Relaxed surfaces of In7GaP8 (F-43m)

Miller indices refer to the conventional cell with roughly a = 11.8 Å. A slab's termination, or an adsorbate's site, needn't be the most stable one. Unless it was free, the lattice is the bulk crystal's, which may come from another functional.

A (110) slab (3 Ga, 21 In and 24 P atoms), relaxed in r2SCAN+rVV10 with the first 16 atoms held:
48
Lattice="8.2457 0 0 0 11.6611 0 0 0 24.7368" pbc="T T F"
P 4.123 1.394 11.293
P 0 1.457 11.383
In 2.065 2.915 11.386
In 6.181 2.915 11.386
P 4.123 7.288 11.382
In 2.058 8.746 11.379
In 6.188 8.746 11.379
P 0 7.225 11.472
In 0 0 13.444
In 4.123 0.005 13.444
P 1.972 4.436 13.444
P 6.274 4.436 13.444
Ga 0 5.831 13.444
In 4.123 5.826 13.444
P 2.061 10.204 13.444
P 6.185 10.204 13.444
P 0 1.249 6.968
P 4.123 7.15 6.98
P 0 7.221 7.071
P 4.123 1.102 7.216
In 2.066 2.457 7.689
In 6.18 2.457 7.689
In 2.099 8.443 7.673
In 6.147 8.443 7.673
In 0 0.037 9.235
In 4.123 5.88 9.214
Ga 4.123 0.019 9.318
P 2.062 4.39 9.293
P 6.184 4.39 9.293
In 0 5.882 9.258
P 2.155 10.312 9.358
P 6.091 10.312 9.358
P 0 7.244 15.387
P 0 1.511 15.494
P 4.123 7.289 15.525
P 4.123 1.457 15.553
In 2.061 2.98 15.597
In 6.184 2.98 15.597
In 2.061 8.763 15.564
In 6.185 8.763 15.564
Ga 4.123 11.285 17.022
In 0 5.44 17.154
In 4.123 5.439 17.22
In 0 11.297 17.156
P 2.188 10.154 17.72
P 6.057 10.154 17.72
P 2.052 4.196 17.86
P 6.193 4.196 17.86

A (310) slab (6 Ga, 42 In and 48 P atoms), relaxed in r2SCAN+rVV10:
96
Lattice="11.6611 0 0 0 18.4379 0 0 0 25.4057" pbc="T T F"
P 6.563 0.727 7.249
P 6.614 9.666 7.467
P 4.985 2.218 7.749
In 9.191 5.019 7.732
P 5.094 11.283 7.74
In 9.324 14.063 7.74
P 10.152 2.729 7.857
P 10.404 11.841 7.984
In 11.268 6.779 8.421
In 11.259 15.937 8.456
In 6.119 17.059 8.513
P 1.665 5.425 8.713
Ga 6.045 7.83 8.742
P 1.573 14.473 8.832
P 7.153 14.782 8.871
In 8.512 1.166 8.957
P 7.071 5.722 8.987
In 8.641 10.329 9
In 3.391 1.128 9.332
In 3.342 10.366 9.27
In 0.018 3.687 9.691
Ga 0.029 12.851 9.748
In 5.773 3.601 9.843
In 5.802 12.767 9.793
P 10.055 17.665 9.854
P 10.099 8.408 9.953
P 4.265 8.201 10.153
P 4.361 17.449 10.255
P 1.451 1.842 10.737
P 1.416 11.113 10.719
In 2.721 6.27 10.826
In 2.781 15.475 10.798
In 8.649 15.72 10.837
In 8.675 6.504 10.931
P 7.162 1.792 11.045
P 7.276 11.091 11.006
P 10.229 13.786 11.537
In 11.583 0.033 11.728
P 4.361 4.549 11.747
P 10.257 4.637 11.714
P 4.411 13.738 11.707
In 11.637 9.251 11.789
Ga 5.774 0.022 11.933
In 5.785 9.263 11.96
P 1.396 16.597 12.605
In 2.91 2.702 12.688
In 8.74 2.829 12.718
P 1.341 7.289 12.716
In 2.943 11.907 12.661
In 8.773 12.062 12.745
P 7.171 16.68 12.69
P 7.227 7.372 12.801
In 11.616 14.706 13.446
Ga 11.604 5.509 13.473
In 5.806 14.718 13.617
P 4.427 0.895 13.691
P 10.191 0.982 13.659
In 5.752 5.498 13.678
P 10.241 10.232 13.698
P 4.399 10.183 13.869
P 1.331 3.739 14.361
P 1.446 12.878 14.4
In 2.844 17.465 14.475
In 2.818 8.249 14.569
In 8.611 8.495 14.608
In 8.552 17.699 14.58
P 7.282 3.689 14.669
P 7.247 12.857 14.686
P 10.192 6.52 15.15
P 10.095 15.768 15.253
P 4.268 15.561 15.453
In 11.604 1.93 15.563
P 4.224 6.304 15.552
In 11.632 11.203 15.613
In 5.848 1.845 15.715
Ga 5.859 11.118 15.658
In 9.222 4.404 16.073
In 9.172 13.604 16.136
In 2.681 4.365 16.449
In 2.81 13.641 16.406
P 1.24 18.247 16.419
P 1.323 9.187 16.535
P 7.403 9.497 16.573
P 7.496 0.107 16.692
Ga 0.214 16.139 16.664
In 0.288 6.911 16.893
In 5.429 8.032 16.95
In 5.438 17.19 16.985
P 4.573 12.129 17.422
P 4.321 2.803 17.548
In 3.36 0.513 17.674
P 10.816 3.313 17.657
In 3.493 9.906 17.666
P 10.924 12.687 17.666
P 0.784 14.303 17.939
P 0.732 4.804 18.157

A (311) slab (3 Ga, 21 In and 24 P atoms), relaxed in r2SCAN+rVV10 with the first 16 atoms held:
48
Lattice="8.2457 0 0 -4.1228 13.6739 0 0 0 23.5712" pbc="T T F"
P 0 4.864 10.705
P 4.123 4.973 10.687
P -2.061 11.809 10.686
P 2.061 11.809 10.686
Ga 0 2.486 11.126
In 4.123 2.484 11.13
In -2.058 9.32 11.124
In 2.058 9.32 11.124
P 1.972 1.892 12.387
P 6.274 1.892 12.387
P 4.123 8.701 12.444
P 0 8.756 12.54
In 0 6.217 12.88
In 4.123 6.215 12.884
In -2.058 13.055 12.885
In 2.058 13.055 12.885
P -1.105 4.437 6.991
P 1.126 4.464 7.014
P -1.041 11.243 7.035
P -3.273 11.05 7.136
In 1.943 2.313 8.005
In 6.339 2.282 7.982
In -0.06 9.126 7.954
Ga 4.345 9.047 8.125
P 2.201 8.179 8.747
P 4.141 1.306 8.757
P -2.055 7.906 8.936
P 0.016 1.143 9.109
In 6.241 5.381 9.294
In 2 5.551 9.275
In 4.158 12.258 9.311
In -0.067 12.374 9.256
P 6.202 5.518 14.193
P 2.048 5.594 14.21
P 0.028 12.248 14.161
P 4.097 12.476 14.215
Ga 0.012 9.867 14.694
In 6.227 2.976 14.757
In 2.083 3.108 14.765
In 4.139 10.007 14.752
In 5.574 7.238 15.947
In 3.506 0.215 15.982
In 2.735 7.273 16.002
P -1.899 9.587 16.044
P 1.926 9.611 16.048
In 0.696 0.36 16.093
P 4.173 2.588 16.153
P 0.007 2.729 16.235

A (210) slab (4 Ga, 28 In and 32 P atoms), relaxed in r2SCAN+rVV10 with the first 28 atoms held:
64
Lattice="11.6611 0 0 -5.8306 13.0376 0 0 0 24.7693" pbc="T T F"
In 2.915 0.002 10.425
In -0.005 6.519 10.429
In 5.835 6.519 10.429
In 2.915 13.035 10.433
P 4.436 11.054 10.996
P 7.225 4.478 11.109
P 1.457 4.563 11.081
P -1.457 11.082 11.08
In 0 2.608 11.733
Ga 5.831 2.608 11.733
In -2.915 9.122 11.73
In 2.915 9.131 11.735
P 1.457 0.652 12.384
P 7.225 0.737 12.356
P 4.373 7.171 12.385
P -1.394 7.199 12.47
In 2.915 5.213 13.041
In 8.746 5.217 13.032
In 0.005 11.734 13.036
In 5.826 11.734 13.036
P 4.436 3.231 13.603
P -1.457 3.259 13.688
P 1.394 9.693 13.717
P -4.373 9.778 13.688
In 2.915 1.308 14.342
In 8.746 1.3 14.338
Ga 0 7.823 14.34
In 5.831 7.823 14.34
In 11.23 0.247 7.145
In 5.645 0.463 7.322
P -2.301 10.62 7.424
P 3.835 10.558 7.521
P 4.574 5.957 8.229
P 2.118 11.889 8.215
P -1.377 6.009 8.296
In -2.627 8.223 8.295
In 3.334 8.157 8.3
P -3.957 11.85 8.35
In -0.032 10.554 9.044
Ga 5.815 10.515 9.175
In 3.371 4.127 9.47
In 9.124 4.087 9.456
P 10.342 1.883 9.612
P 4.596 1.92 9.776
P 1.342 8.513 9.767
P 7.074 8.587 9.809
P -1.597 12.304 14.985
P 4.222 12.332 14.96
P 1.507 6.026 15.071
P 7.414 5.878 15.16
In 6.281 3.587 15.334
In 0.292 3.776 15.481
In 2.916 10.23 15.667
In -3.004 10.292 15.75
Ga -5.585 12.701 16.29
P -0.94 8.781 16.355
P 1.446 1.698 16.459
In 0.378 12.527 16.493
P 7.464 1.732 16.563
In -1.815 5.994 16.627
P 5.014 9 16.564
P 0.684 10.034 17.33
P 6.505 10.578 17.261
In 2.531 7.497 17.602

A (100) slab (2 Ga, 14 In and 16 P atoms), relaxed in r2SCAN+rVV10:
32
Lattice="8.2457 0 0 0 8.2457 0 0 0 26.0011" pbc="T T F"
In 6.102 2.166 8.279
In 2.143 6.08 8.279
P 0.233 2.066 8.394
P 8.013 6.18 8.394
P 3.767 2.208 8.727
P 4.479 6.038 8.727
In 0 0 9.975
In 0 4.123 9.999
In 4.123 0 10.125
Ga 4.123 4.123 10.184
P 6.225 0.009 11.543
P 2.111 4.141 11.486
P 6.135 4.105 11.486
P 2.02 8.237 11.543
In 2.051 2.081 12.982
In 6.204 2.072 13.02
In 2.042 6.174 13.02
In 6.195 6.165 12.982
P 0.018 2.012 14.515
P 4.114 2.102 14.459
P 4.132 6.143 14.459
P 8.228 6.234 14.515
Ga 0 0 15.818
In 4.123 0 15.876
In 0 4.123 16.002
In 4.123 4.123 16.026
P 6.33 0.356 17.274
P 1.915 7.889 17.274
P 6.189 3.89 17.607
P 2.057 4.356 17.607
In 1.957 1.979 17.722
In 6.288 6.266 17.722

A (511) slab (5 Ga, 35 In and 40 P atoms), relaxed in r2SCAN+rVV10 with the first 28 atoms held:
80
Lattice="8.2457 0 0 -4.1228 21.4229 0 0 0 25.5655" pbc="T T F"
P 2.061 7.538 10.821
P 6.185 7.538 10.821
P 0 18.248 10.822
P 4.123 18.318 10.907
In 2.058 5.154 11.662
In 6.188 5.154 11.662
In 0 15.869 11.663
In 4.123 15.87 11.658
P 4.123 0.794 11.944
P -2.151 11.522 11.882
P 2.151 11.522 11.882
P 0 0.69 11.98
In 2.058 9.128 12.786
In 6.188 9.128 12.786
In 0 19.835 12.79
Ga 4.123 19.836 12.785
P 4.123 4.76 13.066
P -2.061 15.472 13.065
P 2.061 15.472 13.065
P 0 4.83 13.151
In 0 2.382 13.903
In 4.123 2.38 13.907
In -2.058 13.089 13.906
In 2.058 13.089 13.906
P -2.151 19.457 14.127
P 2.151 19.457 14.127
P 0 8.624 14.224
P 4.123 8.728 14.188
P 1.075 6.396 7.335
P -1.109 17.109 7.353
P 1.122 17.137 7.36
P 3.302 6.26 7.513
In -0.003 21.039 8.124
In 2.084 10.402 8.219
P -0.29 10.268 8.337
P -2.372 20.978 8.35
P 2.363 21.044 8.371
In 0.091 4.478 8.607
P 4.437 10.437 8.58
In -1.945 15.127 8.64
In 1.985 15.175 8.654
Ga 3.926 4.453 8.811
In 0.041 7.876 9.33
In 4.112 7.943 9.399
In -2.05 18.597 9.372
In 2.051 18.645 9.388
P 6.071 3.636 9.533
P 4.136 14.198 9.629
P 2.083 3.391 9.756
P 0.027 14.096 9.772
In 2.033 0.923 10.517
In 6.206 1.091 10.484
In -0.031 11.657 10.511
Ga 4.14 11.788 10.54
Ga 0.069 6.401 14.967
In 4.106 6.38 14.998
In -1.87 17.105 15.078
In 1.982 17.113 15.064
P 2.065 2.129 15.415
P 6.161 2.051 15.376
P 0.01 12.602 15.383
P 4.096 12.637 15.403
In 2.011 21.037 16.142
In -2.012 21.066 16.15
P 6.338 5.739 16.251
In 0.106 10.146 16.271
In 3.988 10.169 16.272
P 4.191 16.454 16.393
P 1.96 6.588 16.474
Ga 0.239 14.831 16.535
P 0.046 17.695 16.76
In 3.06 3.965 17.234
In 2.994 14.171 17.275
P -0.009 19.877 17.283
In 6.269 7.844 17.433
P 2.039 8.672 17.406
In 4.112 18.64 17.431
P 4.117 20.994 17.727
In 6.243 3.336 17.823
P 6.17 10.19 17.791
